Relaxed structures from a DFT study of SiClF2 adsorbed on Co/Si-terminated CoSi(100)

They can include metastable forms and reference structures, such as a clean host or a free molecule. Learned potentials proposed many of the starting structures, and made any amorphous part.

A slab (ClCo48F2Si49), relaxed in rev-vdW-DF2 with the first 48 atoms held:
100
Lattice="12.4992 0 0 -3.1248 9.3744 0 0 0 25" pbc="T T F"
Co 0 2.219 6
Co 6.25 2.219 6
Co 3.125 5.344 6
Co 9.374 5.344 6
Co 0 8.469 6
Co 6.25 8.469 6
Si 0.983 0 6.055
Si 7.232 0 6.055
Si 4.107 3.125 6.055
Si 10.357 3.125 6.055
Si 0.983 6.25 6.055
Si 7.232 6.25 6.055
Si 4.687 0.58 6.874
Si 10.937 0.58 6.874
Co 2.468 1.562 6.929
Co 8.718 1.562 6.929
Si 1.562 3.704 6.874
Si 7.812 3.704 6.874
Co -0.657 4.687 6.929
Co 5.593 4.687 6.929
Si -1.562 6.829 6.874
Si 4.687 6.829 6.874
Co 2.468 7.812 6.929
Co 8.718 7.812 6.929
Co 4.687 2.468 8.21
Co 10.937 2.468 8.21
Co 1.562 5.593 8.21
Co 7.812 5.593 8.21
Co -1.562 8.718 8.21
Co 4.687 8.718 8.21
Si 0.58 1.562 8.264
Si 6.829 1.562 8.264
Si 3.704 4.687 8.264
Si 9.954 4.687 8.264
Si 0.58 7.812 8.264
Si 6.829 7.812 8.264
Co 5.344 0 9.139
Co 11.594 0 9.139
Si 3.125 0.983 9.084
Si 9.374 0.983 9.084
Co 2.219 3.125 9.139
Co 8.469 3.125 9.139
Si 0 4.107 9.084
Si 6.25 4.107 9.084
Co -0.906 6.25 9.139
Co 5.344 6.25 9.139
Si 3.125 7.232 9.084
Si 9.374 7.232 9.084
Co 0.01 2.229 10.431
Co 6.267 2.214 10.426
Co 3.152 5.34 10.418
Co 9.39 5.342 10.43
Co 0.008 8.463 10.41
Co 6.259 8.464 10.432
Si 0.979 0.004 10.477
Si 7.233 0.003 10.499
Si 4.117 3.115 10.491
Si 10.355 3.134 10.507
Si 0.993 6.24 10.47
Si 7.236 6.242 10.499
Si 4.705 0.562 11.306
Si 10.937 0.572 11.307
Co 2.479 1.543 11.294
Co 8.726 1.533 11.325
Si 1.577 3.689 11.304
Si 7.823 3.687 11.312
Co 5.618 4.649 11.317
Si -1.558 6.819 11.326
Si 4.704 6.812 11.304
Co 2.49 7.793 11.305
Co 8.732 7.787 11.314
Co -0.649 4.693 11.352
Co 4.726 2.444 12.611
Co 10.977 2.49 12.62
Co 1.631 5.598 12.57
Co 7.877 5.611 12.623
Co 4.711 8.729 12.623
Co -1.526 8.759 12.585
Si 0.586 7.773 12.699
Si 0.6 1.552 12.838
Si 3.746 4.646 12.839
Si 6.851 7.793 12.846
Si 6.83 1.489 12.916
Si 10.006 4.681 12.901
Si 3.186 0.936 13.446
Co 2.217 3.067 13.421
Co 8.455 3.066 13.412
Co 5.345 6.181 13.407
Co 8.459 9.321 13.417
Si 9.463 0.94 13.479
Si 0.108 4.071 13.483
Si 6.351 4.05 13.471
Co -0.85 6.216 13.53
Si 3.226 7.149 13.468
Si 9.478 7.212 13.472
Co 2.136 9.181 13.551
Si 1.488 8.546 15.582
Cl -0.11 6.931 15.672
F 3.848 0.237 16.524
F 2.529 7.855 16.602

A slab (ClCo48F2Si49), relaxed in rev-vdW-DF2 with the first 48 atoms held:
100
Lattice="12.4992 0 0 -3.1248 9.3744 0 0 0 25" pbc="T T F"
Co 0 2.219 6
Co 6.25 2.219 6
Co 3.125 5.344 6
Co 9.374 5.344 6
Co 0 8.469 6
Co 6.25 8.469 6
Si 0.983 0 6.055
Si 7.232 0 6.055
Si 4.107 3.125 6.055
Si 10.357 3.125 6.055
Si 0.983 6.25 6.055
Si 7.232 6.25 6.055
Si 4.687 0.58 6.874
Si 10.937 0.58 6.874
Co 2.468 1.562 6.929
Co 8.718 1.562 6.929
Si 1.562 3.704 6.874
Si 7.812 3.704 6.874
Co -0.657 4.687 6.929
Co 5.593 4.687 6.929
Si -1.562 6.829 6.874
Si 4.687 6.829 6.874
Co 2.468 7.812 6.929
Co 8.718 7.812 6.929
Co 4.687 2.468 8.21
Co 10.937 2.468 8.21
Co 1.562 5.593 8.21
Co 7.812 5.593 8.21
Co -1.562 8.718 8.21
Co 4.687 8.718 8.21
Si 0.58 1.562 8.264
Si 6.829 1.562 8.264
Si 3.704 4.687 8.264
Si 9.954 4.687 8.264
Si 0.58 7.812 8.264
Si 6.829 7.812 8.264
Co 5.344 0 9.139
Co 11.594 0 9.139
Si 3.125 0.983 9.084
Si 9.374 0.983 9.084
Co 2.219 3.125 9.139
Co 8.469 3.125 9.139
Si 0 4.107 9.084
Si 6.25 4.107 9.084
Co -0.906 6.25 9.139
Co 5.344 6.25 9.139
Si 3.125 7.232 9.084
Si 9.374 7.232 9.084
Co 0.011 2.214 10.43
Co 6.266 2.221 10.419
Co 3.135 5.346 10.43
Co 9.386 5.344 10.428
Co 0.009 8.466 10.418
Co 6.263 8.466 10.427
Si 7.232 0.004 10.492
Si 4.11 3.121 10.489
Si 10.356 3.124 10.492
Si 0.984 6.25 10.497
Si 7.233 6.249 10.496
Si -2.14 9.368 10.498
Si 4.703 0.57 11.291
Si 10.942 0.569 11.307
Co 2.482 1.53 11.312
Co 8.731 1.538 11.312
Si 1.571 3.695 11.302
Si 7.818 3.694 11.307
Co -0.641 4.662 11.308
Co 5.607 4.657 11.312
Si -1.551 6.825 11.305
Si 4.692 6.814 11.308
Co 2.478 7.797 11.325
Co 8.742 7.788 11.316
Co 4.725 2.465 12.596
Co 10.978 2.491 12.611
Co 1.614 5.614 12.619
Co 7.854 5.614 12.616
Co -1.495 8.748 12.63
Co 4.736 8.734 12.598
Si 0.598 1.541 12.832
Si 9.98 4.672 12.846
Si 6.856 7.793 12.84
Si 6.854 1.53 12.882
Si 3.74 4.657 12.854
Si 0.62 7.786 12.868
Co 2.219 3.058 13.392
Co 8.456 3.074 13.411
Co -0.908 6.195 13.404
Co 5.334 6.193 13.414
Co 8.458 9.32 13.418
Si 3.24 0.926 13.497
Si 9.463 0.948 13.473
Si 0.099 4.067 13.456
Si 6.337 4.054 13.469
Si 3.226 7.2 13.497
Si 9.478 7.196 13.47
Co 2.245 9.268 13.461
Si 5.155 0.109 15.615
Cl 3.09 0.833 16.05
F 6.008 1.233 16.392
F 2.062 8.227 16.622

A slab (ClCo48F2Si49), relaxed in rev-vdW-DF2 with the first 48 atoms held:
100
Lattice="12.4992 0 0 -3.1248 9.3744 0 0 0 25" pbc="T T F"
Co 0 2.219 6
Co 6.25 2.219 6
Co 3.125 5.344 6
Co 9.374 5.344 6
Co 0 8.469 6
Co 6.25 8.469 6
Si 0.983 0 6.055
Si 7.232 0 6.055
Si 4.107 3.125 6.055
Si 10.357 3.125 6.055
Si 0.983 6.25 6.055
Si 7.232 6.25 6.055
Si 4.687 0.58 6.874
Si 10.937 0.58 6.874
Co 2.468 1.562 6.929
Co 8.718 1.562 6.929
Si 1.562 3.704 6.874
Si 7.812 3.704 6.874
Co -0.657 4.687 6.929
Co 5.593 4.687 6.929
Si -1.562 6.829 6.874
Si 4.687 6.829 6.874
Co 2.468 7.812 6.929
Co 8.718 7.812 6.929
Co 4.687 2.468 8.21
Co 10.937 2.468 8.21
Co 1.562 5.593 8.21
Co 7.812 5.593 8.21
Co -1.562 8.718 8.21
Co 4.687 8.718 8.21
Si 0.58 1.562 8.264
Si 6.829 1.562 8.264
Si 3.704 4.687 8.264
Si 9.954 4.687 8.264
Si 0.58 7.812 8.264
Si 6.829 7.812 8.264
Co 5.344 0 9.139
Co 11.594 0 9.139
Si 3.125 0.983 9.084
Si 9.374 0.983 9.084
Co 2.219 3.125 9.139
Co 8.469 3.125 9.139
Si 0 4.107 9.084
Si 6.25 4.107 9.084
Co -0.906 6.25 9.139
Co 5.344 6.25 9.139
Si 3.125 7.232 9.084
Si 9.374 7.232 9.084
Co 0.017 2.222 10.419
Co 6.261 2.214 10.43
Co 3.136 5.344 10.428
Co 9.384 5.346 10.43
Co 0.014 8.466 10.427
Co 6.259 8.466 10.418
Si 0.983 0.004 10.492
Si 4.106 3.124 10.492
Si 10.359 3.121 10.489
Si 0.983 6.249 10.496
Si 7.233 6.25 10.497
Si 4.11 9.368 10.498
Si 4.692 0.569 11.307
Si 10.954 0.57 11.29
Co 2.482 1.538 11.311
Co 8.732 1.53 11.312
Si 1.568 3.694 11.307
Si 7.821 3.694 11.302
Co -0.642 4.657 11.312
Co 5.609 4.662 11.308
Si -1.557 6.814 11.309
Si 4.698 6.825 11.305
Co 2.493 7.788 11.316
Co 8.727 7.797 11.325
Co 4.728 2.491 12.611
Co 10.976 2.465 12.595
Co 1.604 5.614 12.616
Co 7.864 5.613 12.619
Co -1.514 8.734 12.598
Co 4.755 8.748 12.63
Si 6.847 1.541 12.831
Si 3.73 4.672 12.846
Si 0.606 7.793 12.84
Si 0.605 1.531 12.881
Si 9.99 4.657 12.854
Si 6.87 7.785 12.868
Co 2.206 3.074 13.411
Co 8.469 3.057 13.393
Co -0.916 6.193 13.415
Co 5.341 6.195 13.405
Co 2.208 9.32 13.418
Si 3.213 0.948 13.473
Si 9.49 0.925 13.494
Si 0.088 4.054 13.469
Si 6.349 4.066 13.457
Si 3.228 7.196 13.47
Si 9.475 7.201 13.497
Co 8.495 9.27 13.46
Si 11.41 0.118 15.615
Cl 9.345 0.829 16.059
F -0.237 1.251 16.382
F 8.334 8.239 16.626

A slab (ClCo48F2Si49), relaxed in rev-vdW-DF2 with the first 48 atoms held:
100
Lattice="12.4992 0 0 -3.1248 9.3744 0 0 0 25" pbc="T T F"
Co 0 2.219 6
Co 6.25 2.219 6
Co 3.125 5.344 6
Co 9.374 5.344 6
Co 0 8.469 6
Co 6.25 8.469 6
Si 0.983 0 6.055
Si 7.232 0 6.055
Si 4.107 3.125 6.055
Si 10.357 3.125 6.055
Si 0.983 6.25 6.055
Si 7.232 6.25 6.055
Si 4.687 0.58 6.874
Si 10.937 0.58 6.874
Co 2.468 1.562 6.929
Co 8.718 1.562 6.929
Si 1.562 3.704 6.874
Si 7.812 3.704 6.874
Co -0.657 4.687 6.929
Co 5.593 4.687 6.929
Si -1.562 6.829 6.874
Si 4.687 6.829 6.874
Co 2.468 7.812 6.929
Co 8.718 7.812 6.929
Co 4.687 2.468 8.21
Co 10.937 2.468 8.21
Co 1.562 5.593 8.21
Co 7.812 5.593 8.21
Co -1.562 8.718 8.21
Co 4.687 8.718 8.21
Si 0.58 1.562 8.264
Si 6.829 1.562 8.264
Si 3.704 4.687 8.264
Si 9.954 4.687 8.264
Si 0.58 7.812 8.264
Si 6.829 7.812 8.264
Co 5.344 0 9.139
Co 11.594 0 9.139
Si 3.125 0.983 9.084
Si 9.374 0.983 9.084
Co 2.219 3.125 9.139
Co 8.469 3.125 9.139
Si 0 4.107 9.084
Si 6.25 4.107 9.084
Co -0.906 6.25 9.139
Co 5.344 6.25 9.139
Si 3.125 7.232 9.084
Si 9.374 7.232 9.084
Co 0.009 2.223 10.429
Co 6.262 2.218 10.428
Co 3.14 5.341 10.424
Co 9.384 5.34 10.417
Co 0.019 8.472 10.42
Co 6.263 8.463 10.431
Si 0.986 0.001 10.482
Si 4.109 3.124 10.495
Si 10.357 3.125 10.499
Si 7.234 6.242 10.499
Si 0.982 6.254 10.489
Si 4.107 9.372 10.494
Si 4.695 0.57 11.308
Si 10.947 0.563 11.308
Co 2.484 1.538 11.309
Co 8.735 1.533 11.313
Si 1.565 3.688 11.31
Si 7.824 3.697 11.306
Co -0.651 4.676 11.328
Co 5.616 4.66 11.316
Si -1.545 6.823 11.293
Si 4.693 6.816 11.307
Co 2.482 7.787 11.311
Co 8.734 7.782 11.312
Co 4.731 2.49 12.616
Co 10.989 2.477 12.617
Co 1.606 5.606 12.585
Co 7.879 5.616 12.629
Co -1.519 8.733 12.583
Co 4.731 8.735 12.612
Si 0.612 1.535 12.845
Si 6.856 1.542 12.846
Si 3.725 4.668 12.839
Si 6.853 7.787 12.839
Si 10.001 4.655 12.875
Si 0.603 7.783 12.874
Co 2.202 3.069 13.421
Co 8.469 3.066 13.404
Co 5.332 6.192 13.416
Co 2.206 9.321 13.412
Co 8.476 9.296 13.423
Si 3.216 0.936 13.47
Si 9.474 0.936 13.469
Si 0.089 4.086 13.508
Si 6.354 4.067 13.472
Co -0.876 6.161 13.474
Si 3.21 7.191 13.474
Si 9.506 7.179 13.459
Si -0.742 6.418 15.676
F -1.269 7.846 16.225
F -1.585 5.35 16.544
Cl 1.194 6.315 16.485

A slab (ClCo48F2Si49), relaxed in rev-vdW-DF2 with the first 48 atoms held:
100
Lattice="12.4992 0 0 -3.1248 9.3744 0 0 0 25" pbc="T T F"
Co 0 2.219 6
Co 6.25 2.219 6
Co 3.125 5.344 6
Co 9.374 5.344 6
Co 0 8.469 6
Co 6.25 8.469 6
Si 0.983 0 6.055
Si 7.232 0 6.055
Si 4.107 3.125 6.055
Si 10.357 3.125 6.055
Si 0.983 6.25 6.055
Si 7.232 6.25 6.055
Si 4.687 0.58 6.874
Si 10.937 0.58 6.874
Co 2.468 1.562 6.929
Co 8.718 1.562 6.929
Si 1.562 3.704 6.874
Si 7.812 3.704 6.874
Co -0.657 4.687 6.929
Co 5.593 4.687 6.929
Si -1.562 6.829 6.874
Si 4.687 6.829 6.874
Co 2.468 7.812 6.929
Co 8.718 7.812 6.929
Co 4.687 2.468 8.21
Co 10.937 2.468 8.21
Co 1.562 5.593 8.21
Co 7.812 5.593 8.21
Co -1.562 8.718 8.21
Co 4.687 8.718 8.21
Si 0.58 1.562 8.264
Si 6.829 1.562 8.264
Si 3.704 4.687 8.264
Si 9.954 4.687 8.264
Si 0.58 7.812 8.264
Si 6.829 7.812 8.264
Co 5.344 0 9.139
Co 11.594 0 9.139
Si 3.125 0.983 9.084
Si 9.374 0.983 9.084
Co 2.219 3.125 9.139
Co 8.469 3.125 9.139
Si 0 4.107 9.084
Si 6.25 4.107 9.084
Co -0.906 6.25 9.139
Co 5.344 6.25 9.139
Si 3.125 7.232 9.084
Si 9.374 7.232 9.084
Co 0.01 2.214 10.419
Co 6.27 2.218 10.424
Co 3.139 5.342 10.413
Co 9.39 5.337 10.432
Co 0.005 8.481 10.432
Co 6.262 8.458 10.432
Si 0.979 0.006 10.509
Si 4.114 3.119 10.475
Si 10.364 3.114 10.503
Si 7.236 6.249 10.492
Si 0.98 6.257 10.475
Si 4.112 9.367 10.491
Si 4.687 0.57 11.312
Si 10.95 0.56 11.309
Co 8.746 1.522 11.315
Si 1.565 3.698 11.297
Si 7.839 3.687 11.295
Co -0.637 4.657 11.318
Co 5.619 4.673 11.312
Si -1.556 6.816 11.31
Si 4.707 6.812 11.33
Co 2.475 7.8 11.287
Co 8.728 7.775 11.323
Co 2.468 1.566 11.35
Co 4.741 2.484 12.584
Co 11.011 2.479 12.63
Co 1.598 5.629 12.579
Co 7.855 5.602 12.617
Co -1.519 8.731 12.625
Co 4.719 8.718 12.621
Si 3.702 4.658 12.705
Si 6.864 1.522 12.836
Si 0.602 7.805 12.843
Si 0.638 1.542 12.927
Si 9.987 4.659 12.851
Si 6.821 7.734 12.888
Co 8.482 3.049 13.398
Si 6.379 4.004 13.428
Co -0.9 6.178 13.423
Si 3.16 7.211 13.429
Co 2.192 9.336 13.429
Co 8.457 9.302 13.403
Si 9.48 0.918 13.466
Si 3.214 0.978 13.52
Co 2.292 3.092 13.497
Si 0.135 4.065 13.476
Co 5.27 6.079 13.533
Si 9.472 7.179 13.472
Si 2.881 3.726 15.534
Cl 4.556 5.324 15.712
F 1.823 4.518 16.456
F 3.565 2.685 16.554
